Relaxed structures from a DFT study of these cases:
- an O vacancy near the interface of amorphous Al2O3 on amorphous In3GaZn2O8
- an O vacancy with 2 N in place of 2 O beside it near the interface of amorphous Al2O3 on amorphous In3GaZn2O8

They can include metastable forms and reference structures, such as a clean host or a free molecule. Learned potentials proposed many of the starting structures, and made any amorphous part.

A periodic cell (Al52Ga10In30N2O155Zn20, charge +3, net moment 1 μB), relaxed in r2SCAN:
269
Lattice="11 0 0 0 11 0 0 0 26.1985" pbc="T T T"
O 7.556 9.477 0.235
O 0.33 10.044 0.201
In 8.212 3.53 0.402
O 5.417 7.121 0.371
In 2.54 3.697 0.629
Zn 3.639 0.292 0.743
Zn 7.002 0.258 0.811
O 9.172 5.208 0.961
Ga 5.686 5.27 0.985
O 6.021 3.222 1.113
In 3.415 7.417 1.115
In 9.406 9.097 1.079
O 1.289 7.711 1.166
O 3.824 5.187 1.388
In 0.062 5.998 1.421
Zn 0.041 2.381 1.63
O 9.176 2.226 1.665
O 3.263 9.636 1.708
O 3.285 2 1.868
Zn 1.332 9.713 1.96
O 1.018 3.94 2.27
O 5.838 0.111 2.373
O 9.416 7.474 2.381
O 8.828 10.541 2.522
O 0.845 0.752 2.553
In 5.328 2.118 2.738
O 6.481 5.689 2.666
Zn 8.414 5.731 2.691
O 3.944 7.214 3.154
Ga 2.325 1.522 3.436
Zn 4.08 5.142 3.39
Ga 10.286 0.073 3.513
Zn 8.859 2.722 3.49
In 4.255 9.437 3.543
O 0.527 6.465 3.604
O 0.19 9.407 3.595
O 7.152 1.964 3.891
O 9.397 4.503 3.986
Ga 10.159 7.701 4.084
In 7.229 10.688 4.087
O 3.526 0.345 4.231
O 4.676 3.486 4.168
Zn 2.278 7.073 4.239
O 6.121 8.913 4.185
In 0.597 4.389 4.32
In 6.333 6.866 4.534
O 10.048 1.522 4.584
O 2.604 5.25 4.803
O 1.754 2.536 4.872
O 8.483 7.089 4.963
O 2.889 8.682 5.146
Zn 1.123 9.453 5.319
O 8.843 10.166 5.476
In 6.298 2.851 5.582
O 6.784 4.965 5.66
O 6.311 0.498 5.925
O 10.791 8.061 5.875
Zn 4.269 0.492 5.989
In 8.89 5 6.028
In 3.126 3.844 6.145
O 5.093 6.891 6.249
O 0.031 4.763 6.34
In 9.111 1.04 6.413
Zn 1.166 1.504 6.468
O 4.506 2.349 6.6
O 8.126 2.951 6.741
In 8.812 8.389 6.729
O 1.262 10.582 6.818
In 3.772 8.22 7.028
Zn 0.304 6.519 7.053
Zn 5.794 5.434 7.295
O 10.635 1.682 7.598
O 4.248 10.283 7.57
O 2.088 2.8 7.694
O 9.279 6.43 7.653
O 1.679 7.727 7.848
O 7.076 8.761 7.796
In 6.364 10.77 7.929
O 4.125 4.66 8.087
Ga 0.846 9.442 8.163
O 8.275 0.543 8.311
In 3.976 2.504 8.662
In 7.732 2.735 8.822
O 10.097 9.188 8.824
In 0.336 3.018 8.947
O 5.895 1.649 8.967
O 6.771 4.829 8.952
O 4.229 7.949 9.127
Zn 8.602 5.583 9.271
In 6.387 7.98 9.559
O 9.425 3.812 9.691
In 3.814 10.084 9.724
Zn 2.201 7.447 9.761
O 1.71 9.656 9.803
O 3.15 1.097 10.028
In 4.767 5.184 10.046
In 9.245 10.964 10.034
O 5.953 9.996 10.16
Ga 10.089 8.026 10.341
O 1.673 3.618 10.421
O 8.389 7.24 10.387
O 10.745 1.353 10.488
O 0.45 6.852 10.592
Zn 1.381 0.384 10.682
O 4.61 3.223 10.725
O 7.965 1.567 10.848
Zn 6.013 1.825 10.995
O 3.117 6.263 11.038
O 5.902 6.564 11.194
Ga 2.95 2.618 11.455
O 9.797 9.456 11.58
In 9.489 2.716 11.698
In 1.352 5.241 11.748
O 3.64 9.457 11.907
Zn 5.546 10.218 12.098
Zn 7.54 7.194 12.166
In 4.34 7.442 12.327
O 2.076 1.189 12.37
O 10.617 4.215 12.54
O 5.333 1.027 12.656
O 2.939 4.013 12.707
O 6.17 8.584 12.89
N 7.599 3.333 13.006
Ga 9.953 8.908 13.349
O 10.074 1.52 13.505
Ga 0.918 1.432 13.715
O 8.602 7.638 13.697
O 0.668 8.361 13.717
In 2.49 9.575 13.661
N 7.285 2.803 14.138
O 3.327 7.627 14.065
Al 10.962 4.239 14.242
O 1.123 5.553 14.211
Ga 5.97 1.346 14.306
Zn 2.909 4.126 14.492
In 7.108 8.856 14.709
O 1.285 10.957 14.719
O 1.082 2.941 14.788
O 9.45 9.877 14.918
Al 0.882 7.109 14.959
O 6.601 10.81 15.114
O 9.586 4.423 15.328
In 9.464 0.951 15.393
Al 7.875 3.958 15.44
O 7.279 5.625 15.57
O 3.205 9.529 15.744
O 4.025 5.897 15.934
O 10.328 7.304 15.861
Al 3.661 7.758 15.886
O 5.323 1.741 16.037
O 5.689 7.81 15.999
Al 8.791 6.501 16.226
O 1.956 7.08 16.328
O 3.024 3.642 16.36
Al 9.923 8.969 16.403
Al 1.929 10.572 16.398
Al 5.684 5.97 16.456
Al 1.293 2.728 16.665
O 8.206 8.261 16.715
O 10.504 2.208 16.773
Al 2.429 5.402 16.796
Al 6.377 0.47 16.905
O 8.2 0.566 16.961
O 2.111 1.217 16.979
O 0.758 4.475 17.05
O 0.373 9.775 17.031
Al 4.543 2.958 17.076
O 8.037 3.247 17.096
Al 9.98 3.944 17.221
O 5.69 4.294 17.252
O 8.971 5.438 17.638
Al 6.542 8.321 17.589
O 5.669 9.989 17.606
O 6.607 6.46 18.016
O 3.995 7.842 17.95
Al 7.27 4.677 18.06
Al 8.261 1.774 18.297
O 2.632 10.272 18.255
Al 4.174 9.508 18.429
O 2.718 5.425 18.542
O 6.51 1.46 18.555
O 4.046 2.198 18.562
Al 2.5 1.177 18.845
O 1.337 2.729 18.838
Al 0.921 9.615 18.787
O 9.718 3.336 19.006
Al 2.926 7.07 19.14
O 1.405 7.944 19.225
Al 1.396 4.483 19.254
O 6.859 8.521 19.319
O 10.228 9.074 19.306
O 0.821 0.32 19.52
O 9.3 0.906 19.452
Al 10.811 1.929 19.537
O 0.063 5.6 19.482
O 7.487 4.711 19.815
Al 7.249 6.825 19.771
Al 5.163 1.66 19.884
Al 9.404 4.971 19.942
Al 10.706 7.37 19.917
O 8.966 6.769 20.049
O 4.53 9.418 20.179
Al 9.431 10.324 20.25
O 3.396 0.845 20.457
Al 6.312 9.737 20.527
O 3.538 6.777 20.77
O 5.929 0.453 21.024
O 5.895 2.898 20.997
O 1.945 4.32 20.989
O 6.024 6.378 20.959
O 7.986 9.99 21.074
O 0.389 1.988 21.253
Al 6.163 4.625 21.348
O 1.887 9.778 21.405
Al 0.88 0.256 21.456
Al 3.607 10.306 21.464
O 9.854 4.592 21.615
O 0.134 7.382 21.633
O 10.339 10.481 21.736
Al 2.967 5.497 21.825
Al 4.921 7.504 21.836
Al 1.348 3.102 22.137
O 6.143 8.8 22.107
Al 6.591 1.68 22.228
O 4.398 4.582 22.333
Al 1.629 8.17 22.41
Al 0.082 5.756 22.56
O 3.52 8.506 22.624
O 8.206 2.335 22.681
Al 7.603 9.571 22.731
O 7.188 4.867 22.835
O 1.867 6.345 22.892
O 2.734 2.406 23.001
Al 8.834 4.14 23.007
O 4.047 10.991 23.138
O 1.035 0.421 23.341
O 0.63 4.08 23.359
Al 10.444 10.032 23.427
O 7.05 0.106 23.499
Al 4.158 3.298 23.504
O 9.005 8.905 23.53
O 5.586 2.269 23.648
O 5.053 6.761 23.583
O 9.726 5.87 23.738
Al 2.665 0.826 23.817
O 0.72 8.835 23.866
Al 6.462 5.832 24.151
Al 8.594 1.567 24.26
Al 4.071 8.099 24.258
Al 5.428 10.927 24.293
Al 9.192 7.36 24.446
O 9.871 0.364 24.561
O 9.361 3.352 24.624
O 7.465 7.159 24.8
O 5.335 9.223 24.838
Al 0.082 3.819 24.998
O 3.99 3.346 25.271
Al 0.559 0.576 25.383
O 2.753 8.013 25.357
O 2.374 0.488 25.48
O 6.421 4.648 25.462
O 7.455 1.803 25.617
Al 5.677 2.588 25.571
Al 0.964 8.389 25.634
O 5.181 0.795 25.82
O 10.231 7.727 25.802
Al 6.491 8.271 25.812
O 0.549 2.307 25.864
O 0.994 4.952 25.979

A periodic cell (Al52Ga10In30N2O155Zn20, charge +4), relaxed in r2SCAN:
269
Lattice="11 0 0 0 11 0 0 0 26.1985" pbc="T T T"
O 0.324 10.035 0.214
O 7.549 9.464 0.252
In 8.221 3.511 0.411
O 5.422 7.114 0.381
In 2.548 3.694 0.637
Zn 3.621 0.291 0.738
Zn 6.958 0.235 0.799
O 9.178 5.189 0.98
Ga 5.695 5.267 0.99
O 6.03 3.215 1.125
In 3.422 7.415 1.117
In 9.402 9.088 1.085
O 1.295 7.702 1.169
O 3.834 5.18 1.405
In 0.067 5.993 1.423
Zn 0.054 2.379 1.64
O 9.19 2.214 1.682
O 3.267 9.637 1.719
O 3.297 1.993 1.883
Zn 1.334 9.699 1.963
O 1.031 3.937 2.286
O 5.844 0.101 2.402
O 9.436 7.461 2.391
O 0.859 0.749 2.571
O 8.844 10.518 2.554
O 6.489 5.684 2.682
Zn 8.424 5.72 2.702
In 5.34 2.113 2.75
O 3.964 7.216 3.162
Zn 4.091 5.129 3.4
Ga 10.303 0.07 3.524
Ga 2.34 1.515 3.453
Zn 8.876 2.715 3.502
In 4.276 9.444 3.542
O 0.549 6.465 3.624
O 0.209 9.402 3.611
O 7.166 1.957 3.91
O 9.413 4.496 4.005
Ga 10.18 7.7 4.091
In 7.249 10.687 4.106
O 4.688 3.474 4.194
Zn 2.303 7.068 4.244
O 6.129 8.919 4.222
O 3.539 0.341 4.262
In 0.617 4.39 4.333
In 6.343 6.867 4.534
O 10.059 1.514 4.605
O 2.629 5.246 4.83
O 1.769 2.532 4.891
O 8.496 7.089 4.972
O 2.913 8.676 5.165
Zn 1.149 9.45 5.324
O 8.856 10.169 5.505
In 6.322 2.847 5.6
O 6.802 4.961 5.67
O 10.802 8.069 5.893
Zn 4.308 0.493 6.007
O 6.346 0.503 5.97
In 8.907 5.001 6.038
In 3.148 3.82 6.156
O 5.133 6.903 6.27
In 9.127 1.044 6.435
O 0.046 4.764 6.356
Zn 1.187 1.504 6.489
O 4.542 2.348 6.639
In 8.815 8.389 6.726
O 8.141 2.956 6.777
O 1.279 10.58 6.825
Zn 0.323 6.523 7.049
In 3.799 8.223 7.035
Zn 5.807 5.424 7.297
O 10.657 1.682 7.624
O 4.274 10.284 7.594
O 2.124 2.788 7.723
O 9.291 6.439 7.665
O 7.102 8.781 7.817
O 1.697 7.729 7.859
In 6.384 10.8 7.989
O 4.135 4.671 8.096
Ga 0.862 9.441 8.164
O 8.308 0.543 8.342
In 4.027 2.511 8.706
O 10.121 9.202 8.849
In 7.745 2.721 8.856
In 0.374 3.007 8.974
O 6.767 4.877 8.976
O 5.937 1.677 9.058
O 4.255 7.924 9.131
Zn 8.615 5.58 9.271
In 6.408 7.97 9.55
O 9.433 3.81 9.696
In 3.833 10.097 9.729
Zn 2.195 7.462 9.774
O 1.734 9.658 9.8
In 4.742 5.229 10.04
O 3.172 1.106 10.05
In 9.303 10.977 10.051
O 5.962 9.968 10.155
Ga 10.092 8.024 10.344
O 8.389 7.245 10.389
O 10.79 1.368 10.514
O 1.7 3.617 10.454
O 0.45 6.852 10.599
Zn 1.419 0.391 10.684
O 4.604 3.281 10.748
O 8.035 1.53 10.892
O 3.119 6.293 11.059
O 5.899 6.594 11.195
Zn 6.135 2.11 11.271
Ga 2.982 2.612 11.507
O 9.784 9.448 11.585
In 9.505 2.75 11.719
In 1.379 5.244 11.769
O 3.635 9.492 11.898
Zn 5.564 10.283 12.066
Zn 7.536 7.224 12.167
In 4.353 7.511 12.312
O 2.082 1.166 12.393
O 10.639 4.236 12.541
O 5.192 1.035 12.664
N 7.29 3.167 12.779
O 2.934 3.997 12.77
O 6.188 8.642 12.87
Ga 9.94 8.9 13.354
O 10.034 1.553 13.54
In 2.466 9.63 13.642
Ga 0.904 1.476 13.708
O 8.59 7.628 13.705
O 0.666 8.389 13.698
N 7.07 2.882 13.979
O 3.312 7.656 14.033
Al 0.013 4.258 14.243
O 1.152 5.596 14.173
Ga 5.795 1.358 14.33
Zn 3.118 4.496 14.497
In 7.1 8.901 14.709
O 1.212 10.985 14.732
O 1.078 2.951 14.78
Al 0.887 7.139 14.941
O 9.423 9.845 14.923
O 6.577 10.857 15.087
Al 7.891 3.933 15.344
O 9.579 4.445 15.259
In 9.618 0.87 15.465
O 7.25 5.592 15.488
O 3.177 9.553 15.704
O 4.005 5.859 15.808
O 10.33 7.295 15.839
Al 3.654 7.78 15.852
O 5.654 7.796 15.956
O 5.249 1.716 16.081
Al 8.78 6.47 16.131
O 1.968 7.084 16.308
O 3 3.671 16.368
Al 5.671 5.949 16.396
Al 9.899 8.936 16.422
Al 1.913 10.591 16.399
Al 1.317 2.756 16.617
O 8.176 8.232 16.671
O 10.527 2.215 16.784
Al 2.358 5.394 16.811
Al 6.38 0.477 16.899
O 8.209 0.565 16.942
O 2.11 1.234 16.983
O 8.025 3.234 17.008
O 0.72 4.497 16.978
O 0.344 9.786 17.018
Al 4.493 2.967 17.091
Al 9.966 3.948 17.192
O 5.664 4.29 17.206
O 8.944 5.433 17.569
Al 6.518 8.293 17.566
O 5.667 9.976 17.576
O 3.987 7.831 17.917
Al 7.259 4.664 18
O 6.58 6.444 17.963
O 2.621 10.259 18.226
Al 8.269 1.782 18.28
Al 4.169 9.504 18.408
O 6.514 1.467 18.54
O 2.694 5.428 18.541
O 4.031 2.221 18.592
Al 2.487 1.189 18.849
O 1.318 2.752 18.841
Al 0.914 9.608 18.778
O 9.658 3.313 18.971
Al 2.925 7.072 19.138
O 1.394 7.929 19.201
Al 1.407 4.478 19.309
O 6.838 8.491 19.296
O 10.218 9.059 19.283
O 9.298 0.891 19.434
O 0.82 0.32 19.501
Al 10.798 1.927 19.52
O 0.043 5.565 19.463
Al 7.232 6.789 19.739
O 7.465 4.71 19.765
Al 5.168 1.656 19.881
Al 9.379 4.949 19.935
Al 10.692 7.348 19.898
O 8.954 6.748 20.018
O 4.517 9.406 20.157
Al 9.421 10.311 20.234
O 3.38 0.828 20.455
Al 6.304 9.716 20.509
O 3.528 6.763 20.77
O 6.014 6.362 20.947
O 5.928 0.438 21.009
O 5.898 2.886 21.002
O 1.944 4.317 21.02
O 7.979 9.964 21.054
O 0.381 1.983 21.24
Al 0.875 0.247 21.438
Al 6.147 4.614 21.351
O 1.873 9.759 21.385
Al 3.596 10.287 21.455
O 9.837 4.577 21.607
O 0.132 7.358 21.613
O 10.332 10.471 21.718
Al 4.919 7.491 21.831
Al 2.967 5.497 21.852
Al 1.336 3.084 22.149
O 6.133 8.79 22.094
Al 6.591 1.661 22.226
O 4.396 4.569 22.344
Al 1.617 8.159 22.401
Al 0.073 5.744 22.556
O 3.513 8.499 22.613
O 8.202 2.326 22.687
Al 7.598 9.559 22.716
O 7.18 4.857 22.833
O 1.856 6.342 22.905
O 2.725 2.396 23.013
Al 8.826 4.131 23.01
O 4.038 10.977 23.133
O 1.026 0.408 23.322
O 0.613 4.069 23.362
Al 10.441 10.03 23.414
O 7.046 0.095 23.487
Al 4.154 3.279 23.512
O 9 8.9 23.523
O 5.046 6.756 23.581
O 5.578 2.241 23.653
O 9.717 5.864 23.731
Al 2.652 0.806 23.809
O 0.711 8.827 23.861
Al 6.456 5.824 24.151
Al 4.065 8.102 24.249
Al 8.591 1.558 24.263
Al 5.423 10.929 24.285
Al 9.189 7.357 24.441
O 9.871 0.355 24.561
O 9.356 3.344 24.634
O 7.462 7.151 24.798
O 5.335 9.22 24.834
Al 0.079 3.808 25.005
O 3.993 3.334 25.281
Al 0.547 0.566 25.393
O 2.755 8.017 25.36
O 2.362 0.471 25.473
O 6.419 4.639 25.467
O 7.453 1.791 25.623
Al 5.681 2.583 25.578
Al 0.962 8.381 25.631
O 5.181 0.782 25.831
O 10.228 7.718 25.805
Al 6.488 8.264 25.807
O 0.545 2.296 25.874
O 0.996 4.938 25.988

A periodic cell (Al52Ga10In30N2O155Zn20, charge +3, net moment 1 μB), relaxed in r2SCAN:
269
Lattice="11 0 0 0 11 0 0 0 26.1985" pbc="T T T"
O 0.321 10.054 0.219
O 7.532 9.47 0.263
In 8.208 3.527 0.394
O 5.42 7.114 0.386
In 2.534 3.704 0.624
Zn 3.616 0.31 0.744
Zn 6.936 0.249 0.785
O 9.171 5.199 0.978
Ga 5.686 5.268 0.987
O 6.008 3.227 1.113
In 3.416 7.42 1.114
In 9.397 9.114 1.081
O 1.29 7.721 1.174
O 3.821 5.189 1.397
In 0.055 6.014 1.413
Zn 0.036 2.394 1.628
O 9.171 2.234 1.674
O 3.266 9.646 1.711
O 3.291 2.012 1.881
Zn 1.333 9.726 1.958
O 1.023 3.945 2.278
O 5.832 0.119 2.399
O 9.427 7.481 2.386
O 0.848 0.769 2.563
O 8.84 10.536 2.554
In 5.338 2.135 2.748
O 6.485 5.693 2.678
Zn 8.418 5.735 2.697
O 3.955 7.227 3.155
Ga 2.328 1.537 3.444
Zn 4.089 5.149 3.393
Ga 10.3 0.089 3.523
Zn 8.866 2.736 3.494
In 4.277 9.455 3.532
O 0.542 6.479 3.611
O 0.207 9.421 3.606
O 7.162 1.978 3.905
O 9.411 4.514 4
Ga 10.177 7.716 4.083
In 7.246 10.701 4.095
O 3.501 0.337 4.249
O 4.694 3.503 4.177
Zn 2.292 7.087 4.232
O 6.133 8.92 4.198
In 0.612 4.404 4.32
In 6.349 6.873 4.537
O 10.056 1.538 4.594
O 2.621 5.268 4.823
O 1.764 2.553 4.885
O 8.499 7.106 4.969
O 2.912 8.686 5.157
Zn 1.154 9.473 5.316
O 8.857 10.195 5.505
In 6.313 2.845 5.608
O 6.807 4.967 5.667
O 6.309 0.497 5.915
O 10.812 8.085 5.878
Zn 4.276 0.5 5.991
In 8.912 5.002 6.039
In 3.132 3.854 6.157
O 0.058 4.783 6.345
O 5.121 6.897 6.264
In 9.15 1.069 6.438
Zn 1.204 1.531 6.492
O 4.498 2.36 6.581
In 8.834 8.409 6.723
O 8.143 2.962 6.772
O 1.276 10.604 6.817
Zn 0.329 6.542 7.039
In 3.801 8.234 7.026
Zn 5.822 5.429 7.296
O 10.672 1.733 7.61
O 9.304 6.45 7.648
O 4.263 10.29 7.573
O 2.135 2.814 7.731
O 7.091 8.783 7.77
O 1.705 7.747 7.854
In 6.393 10.81 7.932
O 4.157 4.668 8.104
Ga 0.882 9.468 8.165
O 8.328 0.531 8.334
In 4.06 2.51 8.685
O 5.948 1.689 8.838
O 10.141 9.213 8.832
In 7.733 2.733 8.87
In 0.394 3.038 8.982
O 6.793 4.886 8.967
O 4.262 7.952 9.122
Zn 8.644 5.591 9.262
In 6.415 7.997 9.519
O 9.459 3.83 9.69
In 3.856 10.128 9.72
Zn 2.221 7.472 9.766
O 1.755 9.688 9.798
O 3.197 1.137 10.043
In 4.766 5.222 10.044
O 5.988 9.997 10.128
In 9.279 10.991 10.053
O 8.423 7.284 10.336
Ga 10.13 8.055 10.341
O 10.791 1.364 10.476
O 1.738 3.654 10.459
O 0.48 6.877 10.61
Zn 1.443 0.417 10.702
O 4.712 3.272 10.777
O 7.993 1.642 10.873
O 3.149 6.303 11.042
O 5.944 6.603 11.148
Ga 3.028 2.644 11.508
Zn 6.29 2.417 11.606
O 9.813 9.492 11.568
In 9.567 2.711 11.716
In 1.402 5.268 11.803
O 3.674 9.514 11.894
Zn 5.592 10.36 12.038
Zn 7.578 7.301 12.097
In 4.409 7.526 12.272
O 2.086 1.242 12.367
O 10.634 4.235 12.55
O 5.311 1.11 12.709
O 2.995 4.045 12.76
O 6.216 8.675 12.8
N 7.443 3.333 13.124
Ga 9.958 8.98 13.362
O 10.094 1.494 13.469
O 8.621 7.677 13.634
Ga 0.94 1.415 13.746
O 0.652 8.351 13.717
In 2.512 9.52 13.654
O 3.393 7.583 14.01
O 1.131 5.585 14.164
N 7.352 2.555 14.318
Al 0.047 4.212 14.255
Ga 5.921 1.274 14.397
Zn 3.142 4.444 14.517
Al 7.976 4.245 14.662
In 7.076 8.784 14.69
O 1.325 10.904 14.663
O 1.109 2.915 14.787
O 9.4 9.945 14.89
Al 0.811 7.103 14.976
O 6.426 10.664 15.121
In 9.258 1.103 15.342
O 9.603 4.355 15.259
O 7.312 5.681 15.423
O 3.167 9.438 15.729
O 4.03 5.793 15.839
O 10.27 7.332 15.867
Al 3.658 7.687 15.862
O 5.649 7.713 15.961
O 5.233 1.623 16.101
Al 8.753 6.514 16.31
O 1.954 6.997 16.283
O 3.007 3.628 16.366
Al 5.713 5.875 16.401
Al 9.857 9.033 16.378
Al 1.924 10.536 16.36
Al 1.3 2.685 16.646
O 10.499 2.137 16.745
O 8.152 8.262 16.701
Al 2.353 5.324 16.831
Al 6.242 0.298 16.895
O 8.09 0.4 16.92
O 2.155 1.177 16.908
O 0.699 4.431 17.032
O 0.353 9.764 16.993
Al 4.513 2.927 17.068
Al 9.891 3.808 17.248
O 5.747 4.211 17.173
O 8.162 3.057 17.538
O 8.942 5.358 17.604
Al 6.477 8.237 17.578
O 5.557 9.823 17.558
O 3.923 7.735 17.932
O 6.618 6.391 17.953
Al 7.304 4.528 18.062
O 2.614 10.258 18.226
Al 8.076 1.495 18.317
Al 4.098 9.397 18.437
O 6.39 1.106 18.628
O 4.07 2.203 18.576
O 2.588 5.37 18.56
Al 0.887 9.64 18.744
Al 2.529 1.162 18.791
O 1.418 2.647 18.76
O 10.184 3.564 19.116
Al 2.82 7.008 19.136
Al 1.139 4.43 19.176
O 1.396 8.026 19.266
O 6.801 8.458 19.305
O 10.182 9.131 19.28
O 0.795 0.292 19.524
O 9.291 0.987 19.466
Al 10.866 1.934 19.51
O 0.067 5.803 19.489
Al 7.217 6.761 19.75
O 7.518 4.726 19.825
Al 5.096 1.577 19.92
Al 9.451 5.066 19.945
Al 10.668 7.473 19.959
O 8.927 6.829 20.059
O 4.495 9.378 20.174
Al 9.423 10.378 20.255
O 3.382 0.821 20.432
Al 6.278 9.702 20.502
O 3.501 6.755 20.743
O 1.82 4.309 20.943
O 5.979 6.327 20.933
O 5.916 2.847 20.962
O 7.949 10.036 21.032
O 5.822 0.389 21.128
O 0.391 1.96 21.247
Al 6.155 4.586 21.326
Al 0.868 0.245 21.46
O 1.899 9.805 21.474
Al 3.626 10.311 21.471
O 9.839 4.648 21.627
Al 2.906 5.453 21.744
O 0.086 7.451 21.681
O 10.317 10.483 21.747
Al 4.894 7.463 21.813
Al 1.313 3.102 22.125
O 6.152 8.748 22.081
Al 6.568 1.655 22.239
O 4.346 4.544 22.276
Al 1.625 8.175 22.419
Al 0.066 5.776 22.555
O 3.523 8.473 22.623
O 8.191 2.316 22.682
Al 7.589 9.569 22.697
O 7.171 4.843 22.828
O 1.847 6.331 22.848
O 2.703 2.39 22.992
Al 8.824 4.131 22.996
O 4.011 10.972 23.172
O 0.984 0.424 23.383
O 0.608 4.072 23.363
Al 10.432 10.031 23.439
O 7.034 0.088 23.512
Al 4.122 3.293 23.487
O 8.985 8.907 23.521
O 5.563 2.276 23.643
O 5.049 6.725 23.582
Al 2.629 0.818 23.824
O 9.733 5.869 23.771
O 0.716 8.841 23.889
Al 6.466 5.82 24.143
Al 4.069 8.065 24.249
Al 8.571 1.554 24.263
Al 5.407 10.904 24.296
Al 9.188 7.367 24.444
O 9.834 0.348 24.59
O 9.339 3.348 24.625
O 7.464 7.147 24.806
O 5.326 9.2 24.839
Al 0.06 3.832 24.995
O 3.973 3.351 25.263
Al 0.533 0.586 25.38
O 2.751 7.997 25.359
O 2.351 0.509 25.496
O 6.42 4.641 25.464
O 7.434 1.804 25.62
Al 5.664 2.598 25.558
Al 0.961 8.395 25.642
O 5.171 0.789 25.824
O 10.219 7.739 25.814
Al 6.489 8.259 25.81
O 0.524 2.319 25.87
O 0.984 4.957 25.985
